Relaxed structures: amorphous Ge27As15S30Te28

A learned potential made each cell by melting and quenching, and DFT then relaxed it at 0 K.

A cell of the glass, with its volume free (As14Ge26S29Te27), relaxed in r2SCAN+rVV10:
96
Lattice="14.0922 0 0 0 14.0922 0 0 0 14.0922" pbc="T T T"
S 11.423 2.795 0.006
Te 3.554 4.247 0.004
S 8.189 1.181 0.081
S 14.078 5.446 0.217
S 10.763 6.301 0.618
Ge 7.466 13.286 0.738
S 11.091 10.102 1.086
S 5.349 13.776 1.229
S 2.543 7.796 1.349
Ge 5.685 5.258 1.389
Ge 1.891 5.643 1.415
Ge 8.911 10.471 1.538
S 0.25 1.43 1.674
Ge 12.551 5.605 1.82
Ge 12.312 2.169 1.982
Ge 10.848 8.061 2.007
Ge 2.223 2.583 2.426
S 0.322 10.337 2.39
S 8.456 12.429 2.544
S 10.927 0.714 3.008
Te 8.525 8.447 3.136
Ge 1.981 9.09 3.11
Te 6.394 3.419 3.199
S 12.645 7.402 3.169
Ge 1.319 12.321 3.181
S 12.085 3.98 3.257
S 1.558 4.653 3.35
Te 3.825 10.956 3.475
As 12.367 13.2 3.642
Te 5.249 7.476 3.947
Te 10.749 11.496 4.84
Te 2.297 1.109 4.872
Ge 6.489 5.36 4.9
S 1.45 8.057 5.026
As 12.827 9.961 5.153
S 8.626 5.979 5.287
S 8.766 14.069 5.591
Ge 3.414 7.205 5.759
As 8.53 2.186 5.916
Te 0.606 11.847 5.949
As 13.314 14.074 5.872
Te 6.812 10.756 5.988
Te 4.89 0.076 6.106
As 3.287 4.78 6.09
S 10.74 2.64 6.189
Ge 4.182 11.41 6.245
Ge 7.232 13.151 6.993
As 0.188 3.568 7.081
As 5.521 4.694 7.055
As 1.319 1.359 7.297
Ge 8.436 7.001 7.36
Te 12.149 8.72 7.382
Te 9.454 9.472 7.407
As 4.346 8.517 7.616
S 11.998 13.509 7.617
Ge 11.241 1.487 8.043
S 0.918 6.809 8.033
As 1.991 4.83 8.224
As 6.022 6.782 8.314
Te 7.444 2.419 8.373
Te 10.221 5.354 8.407
Te 3.701 1.461 8.692
Ge 2.498 7.961 9.235
Te 12.89 3.116 9.273
Te 8.577 12.601 9.3
Ge 9.292 0.994 9.465
Te 2.579 12.774 9.63
Te 0.979 10.14 9.801
Ge 5.456 12.447 9.801
S 5.616 10.176 10.419
S 12.525 7.281 10.64
Te 11.503 10.969 10.579
Te 2.336 2.677 10.913
As 10.572 6.051 10.908
Te 8.702 7.887 11.001
Ge 5.626 6.942 11.105
S 10.254 1.904 11.293
Te 2.883 6.531 11.32
Te 6.233 4.305 11.399
S 13.461 0.392 11.493
Ge 1.611 0.305 11.561
S 5.756 13.748 11.75
As 12.16 8.891 12.142
Ge 12.636 12.554 12.254
As 0.518 9.434 12.351
Ge 5.622 10.094 12.632
Te 7.995 11.268 13.198
S 0.211 11.455 13.266
Ge 10.276 1.042 13.364
S 3.802 11.071 13.446
Ge 4.353 13.225 13.371
S 2.378 0.092 13.678
Te 7.75 4.667 13.657
Ge 8.344 7.404 13.664
Te 5.661 7.87 13.937
S 11.146 13.154 13.887

A cell of the glass, with its volume free (As16Ge27S30Te28), relaxed in r2SCAN+rVV10:
101
Lattice="14.4618 0 0 0 14.4618 0 0 0 14.4618" pbc="T T T"
As 1.091 5.646 0.031
Ge 11.668 1.226 0.233
Ge 14.227 14.006 0.397
As 6.317 2.216 0.735
Te 14.157 2.24 0.978
Te 1.152 11.938 1.034
Ge 8.401 0.809 1.116
S 12.135 13.697 1.138
Ge 6.095 5.639 1.2
S 10.072 2.359 1.262
As 13.499 8.475 1.321
Te 5.03 12.739 1.607
As 13.71 6.067 1.676
Ge 9.87 7.027 1.853
Te 7.343 7.839 1.94
As 2.357 4.753 2.067
S 4.062 6.287 2.157
S 6.816 3.827 2.287
Ge 5.086 0.763 2.363
Te 10.335 11.052 2.634
S 2.981 1.525 2.654
Ge 11.427 8.766 2.652
S 10.356 5.109 2.935
As 8.226 13.74 3.115
Te 3.833 9.473 3.156
Te 12.84 2.401 3.396
As 0.83 6.172 3.549
Ge 1.68 12.261 3.656
As 4.189 11.918 3.955
Te 10.282 0.115 4.418
Te 6.637 0.916 4.435
S 0.606 14.058 4.534
Ge 14.222 4.198 4.582
Ge 5.782 8.095 4.613
Ge 2.22 1.14 4.727
Ge 11.71 12.261 4.718
Te 0.271 10.311 4.775
Ge 10.885 5.735 5.033
Te 12.068 8.033 5.067
Te 7.346 10.222 5.124
Te 3.367 4.55 5.474
S 12.385 4.3 5.954
As 1.329 3.061 6.053
As 3.917 0.438 6.374
Te 8.722 2.748 6.543
Te 8.668 5.507 6.454
S 10.339 11.543 6.546
Te 4.894 2.811 6.96
Ge 0.07 11.303 7.194
Te 5.549 7.425 7.446
Ge 7.256 9.334 7.524
S 2.28 11.194 7.481
S 13.353 13.104 7.797
As 14.417 6.081 7.853
S 2.316 0.268 8.011
S 5.261 12.669 7.981
Te 9.699 8.599 8.066
Te 1.888 7.718 8.186
Ge 11.739 11.525 8.243
S 13.257 9.837 8.366
Ge 3.15 12.802 8.771
As 1.394 4.346 8.931
Ge 8.82 2.891 9.148
Ge 6.1 10.898 9.072
S 11.094 2.665 9.151
S 14.321 2.805 9.468
Te 7.271 4.961 9.716
S 4.4 9.526 9.747
S 7.966 0.896 9.807
Te 12.62 6.468 9.771
S 10.479 11.924 10.095
Ge 12.52 3.94 10.275
As 3.024 6.884 10.456
S 3.258 2.136 10.634
As 9.485 7.88 10.573
S 7.277 8.258 10.918
S 6.901 11.928 10.881
S 1.471 5.319 11.027
Te 2.874 12.822 11.378
Ge 10.366 10.087 11.464
Ge 3.77 10.417 11.682
Ge 7.833 1.036 12.034
Te 1.697 8.692 11.97
Ge 6.559 4.105 12.097
Ge 1.638 2.852 12.184
Ge 7.121 10.119 12.158
Te 14.079 14.374 12.231
As 11.828 1.364 12.253
Ge 4.695 2.453 12.277
S 12.419 3.564 12.478
S 5.746 0.495 12.679
S 8.458 3.068 12.72
Te 12.561 10.329 12.767
S 8.989 10.355 13.291
S 6.266 5.917 13.421
S 5.223 9.996 13.377
As 12.762 7.809 13.533
Te 9.079 13.786 13.481
Te 10.416 6.615 13.807
S 3.293 2.99 13.904
Te 2.729 7.684 14.401

A cell of the glass, with its volume free (As14Ge27S30Te28), relaxed in r2SCAN+rVV10:
99
Lattice="14.4392 0 0 0 14.4392 0 0 0 14.4392" pbc="T T T"
S 12.69 10.558 0.135
S 9.374 5.81 0.279
Te 6.857 3.2 0.363
As 5.411 13.822 0.415
S 9.4 9.298 0.595
Te 3.179 11.02 0.669
S 13.897 1.071 0.941
Te 3.431 1.016 1.015
Ge 7.212 9.004 1.125
S 9.043 0.052 1.624
Te 6.252 6.605 1.606
S 12.312 7.247 1.626
Ge 10.112 7.444 1.604
Te 2.344 5.793 1.991
As 3.977 7.862 2.022
Ge 12.82 9.419 1.991
As 4.968 2.851 2.161
Ge 10.264 1.657 2.717
As 12.737 1.3 2.913
Te 0.802 9.398 2.904
Te 13.324 3.834 2.968
Te 9.225 4.048 2.972
Te 6.787 10.592 3.128
S 9.274 7.344 3.688
Ge 11.35 10.453 3.716
S 11.201 12.712 3.831
Te 2.178 0.935 3.947
As 6.202 1.632 3.939
Ge 9.048 9.588 4.113
As 4.5 14.245 4.383
Te 2.17 5.621 4.696
Ge 0.569 7.666 4.871
Te 3.324 11.106 5.115
Ge 12.367 4.564 5.28
As 12.604 7.108 5.311
S 5.511 7.617 5.253
Te 10.125 1.32 5.357
As 9.904 3.919 5.539
Te 5.205 3.411 5.611
S 12.507 10.234 5.644
Ge 12.058 12.401 5.884
S 13.817 13.757 5.865
Ge 6.042 10.666 6.123
S 8.89 9.444 6.369
Ge 6.422 6.022 6.73
Te 1.89 9.216 6.699
Te 2.064 1.44 6.806
S 13.564 3.518 6.879
As 4.203 14.248 6.879
S 7.18 12.631 7.046
Ge 4.314 8.122 7.064
Ge 8.946 11.405 7.508
Te 5.908 1.683 7.607
S 10.748 12.786 7.62
As 12.575 6.833 7.791
Ge 0.383 14.008 7.845
S 4.461 6.155 8.069
S 5.419 9.706 8.149
S 1.605 12.19 8.235
Te 0.698 6.498 8.475
S 9.208 6.778 8.645
S 12.121 8.894 8.63
Te 10.209 2.77 8.685
Ge 12.584 4.144 8.929
S 6.776 4.41 9.477
S 13.511 0.015 9.569
Ge 8.993 4.781 9.69
Ge 10.268 8.409 9.801
S 1.685 2.688 9.878
Ge 13.864 2.247 10.03
Te 8.861 10.556 9.969
As 0.304 8.418 10.357
Te 2.844 9.25 10.432
Ge 1.704 11.556 10.417
Te 5.058 1.807 11.177
Te 3.563 5.64 11.337
As 3.285 13.244 11.251
Te 13.816 11.341 11.479
As 5.974 4.513 11.606
Te 6.859 7.456 11.718
S 9.566 4.651 11.81
Ge 2.459 2.116 11.9
S 10.862 8.028 11.93
S 13.74 2.679 12.302
S 8.196 0.385 12.411
S 6.089 11.071 12.395
Te 0.019 7.118 12.536
Ge 9.203 6.711 12.644
Te 1.433 14.292 12.716
S 11.472 14.001 13.074
Ge 4.388 12.279 13.209
Ge 6.309 1.112 13.399
Te 2.773 4.152 13.482
Ge 5.847 9.142 13.537
Ge 0.258 9.802 13.57
Ge 12.511 1.451 13.665
Ge 9.718 0.614 14.012
As 3.473 8.608 14.091
S 10.703 2.62 14.28

A cell of the glass, with its volume free (As16Ge27S30Te28), relaxed in r2SCAN+rVV10:
101
Lattice="14.3106 0 0 0 14.3106 0 0 0 14.3106" pbc="T T T"
As 12.094 1.467 0.038
Te 10.98 5.779 0.15
Ge 2.31 13.658 0.139
Te 6.23 12.612 0.241
Ge 8.34 1.652 0.824
Te 6.742 6.014 0.839
As 5.849 0.788 0.863
Te 11.173 10.042 0.896
Te 0.07 12.158 0.878
S 0.888 8.049 1.442
Te 3.774 11.736 1.376
Te 11.527 3.372 1.699
As 2.221 6.093 1.841
Ge 13.044 0.014 1.852
Te 3.59 3.235 2.471
Ge 5.756 4.575 2.814
Ge 11.635 8.474 2.9
Te 6.893 10.045 2.857
Te 0.299 1.741 3.033
S 7.694 3.332 2.95
Ge 7.098 7.474 2.987
Ge 13.951 7.505 3.228
As 0.455 11.073 3.309
Te 9.778 6.624 3.404
As 3.6 7.526 3.417
Te 11.134 13.638 3.542
As 0.694 5.309 3.682
Te 3.615 13.804 3.737
Te 7.3 13.728 3.82
Ge 12.588 11.584 4.427
As 5.489 6.335 4.532
Ge 7.348 1.855 4.636
S 11.219 9.795 4.648
Ge 1.384 12.855 4.803
Te 5.213 10.39 5.038
S 0.377 8.404 5.181
As 1.98 6.788 5.267
As 0.634 0.831 5.427
S 12.113 3.28 5.461
S 5.638 2.709 5.716
Ge 4.138 0.957 6.003
Ge 9.449 6.743 6.02
S 9.077 1.527 6.056
S 8.462 4.765 6.114
Ge 6.467 12.524 6.07
S 2.456 11.502 6.321
Ge 12.737 1.289 6.446
Ge 11.114 13.662 6.394
Ge 10.175 3.412 6.546
S 11.581 6.76 6.612
S 12.792 12.052 6.613
Te 2.734 3.177 6.867
S 7.914 8.131 6.883
S 5.267 13.84 7.425
Te 8.331 11.451 7.55
S 5.068 5.618 7.852
As 9.39 13.759 8.226
Te 0.122 5.577 8.311
Ge 6.813 6.932 8.443
Ge 1.659 11.309 8.375
Ge 11.838 5.595 8.54
S 13.452 1.647 8.599
Ge 0.842 3.071 8.605
S 10.679 3.66 8.709
S 0.319 9.535 8.674
S 0.993 13.315 9.059
Te 10.959 9.612 9.342
S 5.918 2.338 9.507
S 7.886 5.39 9.648
Ge 5.829 4.527 9.651
S 3.312 10.617 9.702
S 6.025 8.535 9.756
Te 11.089 13.14 10.063
Te 10.433 7.044 10.227
S 2.5 7.068 10.419
Ge 1.726 9.172 10.399
S 2.072 2.712 10.49
Ge 4.604 7.395 11.1
S 7.753 14.273 11.181
Ge 0.902 13.008 11.28
Ge 6.667 1.904 11.598
S 4.988 5.225 11.607
As 9.842 0.687 11.657
S 13.735 11.332 11.692
Te 12.741 4.012 11.757
As 10.658 10.636 11.755
As 13.232 7.901 11.984
Te 8.084 11.073 12.019
Ge 0.526 2.492 12.065
S 13.964 0.375 12.15
S 2.715 12.538 12.403
As 0.678 9.679 12.622
Te 4.521 1.491 13.021
Te 8.322 3.336 12.997
As 11.066 8.467 13.089
Te 4.658 8.941 13.18
As 13.476 5.854 13.518
Te 7.385 8.788 13.454
Te 10.147 13.89 14.042
S 1.253 2.933 14.122
Ge 3.348 4.015 14.137

A cell of the glass, with its volume free (As14Ge27S30Te28), relaxed in r2SCAN+rVV10:
99
Lattice="14.2612 0 0 0 14.2612 0 0 0 14.2612" pbc="T T T"
S 3.477 2.354 0.194
Te 7.677 5.812 0.277
Ge 9.625 9.475 0.445
Ge 8.874 13.068 0.36
Te 14.144 5.132 0.527
Te 11.346 7.543 0.518
S 7.041 1.604 0.703
S 5.045 9.02 0.651
S 6.847 12.139 0.701
S 10.462 11.543 0.9
Ge 10.623 2.106 0.965
Te 3.27 12.555 1.264
S 3.559 6.023 1.483
Ge 4.251 3.907 1.572
S 0.977 1.152 1.74
Ge 6.734 3.806 1.694
Ge 6.41 7.597 1.765
As 8.777 0.754 1.978
Ge 13.352 14.239 2.042
Ge 4.054 10.296 2.221
S 11.517 3.704 2.263
S 8.278 9.086 2.286
S 13.706 12.07 2.259
As 0.284 7.097 2.393
As 12.644 8.743 2.393
Ge 7.316 11.129 2.637
As 1.772 9.703 2.946
As 1.502 12.185 3.212
S 11.969 0.468 3.75
S 7.666 3.403 3.652
S 5.898 6.88 3.765
As 1.868 1.204 3.86
S 5.567 10.629 3.874
S 8.831 12.123 3.907
Ge 12.471 2.647 4.042
Te 9.742 6.307 3.982
Te 3.814 3.205 4.083
S 5.906 0.077 4.224
As 0.586 3.3 4.238
As 11.594 7.982 4.588
Te 13.685 6.362 4.765
Ge 6.185 2.201 5.099
Ge 7.701 7.762 5.134
Ge 1.989 9.578 5.398
Ge 7.5 13.258 5.367
S 11.373 3.447 5.827
S 3.303 11.338 5.941
Te 9.162 0.854 6.152
S 0.086 10.485 6.285
S 0.484 14.044 6.299
Te 2.509 7.289 6.478
As 1.042 3.464 6.643
Te 7.722 5.61 6.728
Ge 1.455 12.166 6.922
Ge 2.197 1.215 7.126
Te 6.851 11.513 7.152
Ge 13.007 3.422 7.379
Ge 6.542 2.618 7.829
Te 11.462 9.863 7.842
Te 4.508 8.361 8.113
S 5.433 0.541 8.175
Te 4.272 4.081 8.419
Ge 5.859 6.196 8.432
Te 12.756 5.761 8.703
Te 9.497 0.137 8.791
Ge 7.091 13.463 8.846
S 2.414 12.265 8.937
S 12.313 2.092 9.036
S 1.409 1.421 9.332
Te 9.103 9.761 9.269
S 13.175 12.948 9.338
Ge 9.39 6.438 9.464
S 9.449 3.999 9.588
Ge 12.926 10.733 9.814
Te 0.78 9.218 10.013
Ge 0.956 13.598 9.997
As 11.492 3.832 10.289
Te 0.785 5.415 10.322
As 4.082 1.718 10.604
Te 6.963 6.778 10.684
Te 6.351 3.065 11.193
Te 6.914 12.547 11.317
Ge 10.175 8.949 11.51
S 10.687 6.807 11.55
As 11.591 10.947 11.861
Te 0.225 3.227 12.074
Te 4.103 13.722 12.081
S 3.367 5.281 12.229
As 9.029 13.821 12.233
Ge 2.867 3.076 12.365
As 14.253 8.239 12.353
Te 1.3 13.736 12.542
Ge 7.921 1.74 12.748
S 8.367 9.323 12.899
Te 9.819 3.488 13.183
S 2.011 8.307 13.442
Te 13.572 10.526 13.439
Ge 2.162 6.12 13.946
Te 12.284 0.512 14.009

A cell of the glass, with its volume free (As16Ge27S30Te28), relaxed in r2SCAN+rVV10:
101
Lattice="14.3254 0 0 0 14.3254 0 0 0 14.3254" pbc="T T T"
Ge 7.163 1.32 0.034
Te 12.697 3.907 0.113
Ge 7.938 12.343 0.106
As 2.372 2.789 0.199
Ge 6.45 6.928 0.544
Te 6.023 9.552 0.573
S 3.017 7.626 0.741
S 13.058 0.482 0.834
Te 6.749 3.825 0.848
Ge 14.056 12.789 0.765
As 9.32 4.654 0.896
Ge 0.092 2.231 1.005
S 3.109 11.338 1.05
S 5.662 0.179 1.311
Ge 1.904 9.483 1.313
Ge 13.827 5.758 1.519
As 1.941 13.139 1.827
S 12.357 7.373 1.987
As 12.588 11.273 2.13
Te 9.141 9.546 2.735
S 0.545 2.614 3.168
Te 8.95 5.869 3.237
Te 8.936 12.253 3.169
Te 4.227 5.346 3.419
S 1.265 9.101 3.425
Ge 6.104 0.417 3.496
As 0.497 4.824 3.604
Ge 0.007 10.945 3.836
Te 11.54 12.947 3.846
Ge 11.427 6.61 3.888
S 1.353 12.771 3.928
S 8.229 0.994 3.991
S 5.691 8.607 3.953
Te 11.341 2.783 4.173
As 6.179 3.869 4.321
S 5.322 12.884 4.33
S 4.865 2.018 4.499
Ge 7.674 9.121 4.819
As 12.718 4.827 4.999
S 11.286 8.456 5.185
Ge 3.272 10.55 5.64
Te 3.287 6.167 5.868
As 13.889 0.773 5.997
S 8.197 7.286 6.002
Ge 4.627 8.47 5.956
S 13.745 10.855 6
Te 1.556 2.515 6.077
Ge 8.185 1.016 6.285
S 7.576 10.814 6.293
Ge 4.628 13.994 6.342
As 11.926 2.147 6.644
Te 0.23 7.053 6.645
Ge 1.183 9.602 6.824
S 8.348 3.2 6.899
Ge 6.257 4.129 6.865
Te 10.454 0.022 7.125
Ge 12.116 7.803 7.204
Ge 6.515 7.811 7.414
S 3.969 11.843 7.509
S 6.747 14.188 7.456
S 4.777 2.94 8.026
Te 10.361 6.023 8.051
Te 14.212 13.891 8.283
Te 0.959 3.74 8.421
As 7.499 9.864 8.414
S 6.378 5.808 8.487
Te 11.937 10.09 8.564
Ge 3.751 4.889 8.742
Ge 5.211 10.702 9.053
Te 0.959 9.817 9.43
Te 3.537 8.693 9.523
Ge 1.085 1.44 9.624
As 11.58 4.32 9.622
S 3.076 0.396 9.694
Te 9.367 2.825 9.922
S 8.883 12.311 10.443
S 5.275 12.278 10.645
Te 11.505 9.199 11.143
S 3.564 3.648 11.251
As 9.016 6.535 11.321
Ge 4.095 1.458 11.385
S 7.077 9.434 11.386
S 0.078 2.127 11.529
As 7.826 4.355 11.539
Te 12.15 13.488 11.608
Te 6.622 0.984 11.766
As 11.156 5.371 11.849
Te 0.908 6.131 11.831
Ge 10.463 11.53 11.799
Ge 7.16 11.72 11.866
Ge 1.556 3.648 12.352
As 9.9 3.28 12.504
Te 5.31 6.475 12.48
As 5.094 9.105 12.464
Te 14.314 12.173 12.536
Te 2.881 0.504 13.449
S 9.864 11.098 13.895
Te 9.107 7.011 13.964
S 9.059 0.207 14.187
S 0.206 9.166 14.178
Ge 0.966 7.038 14.276
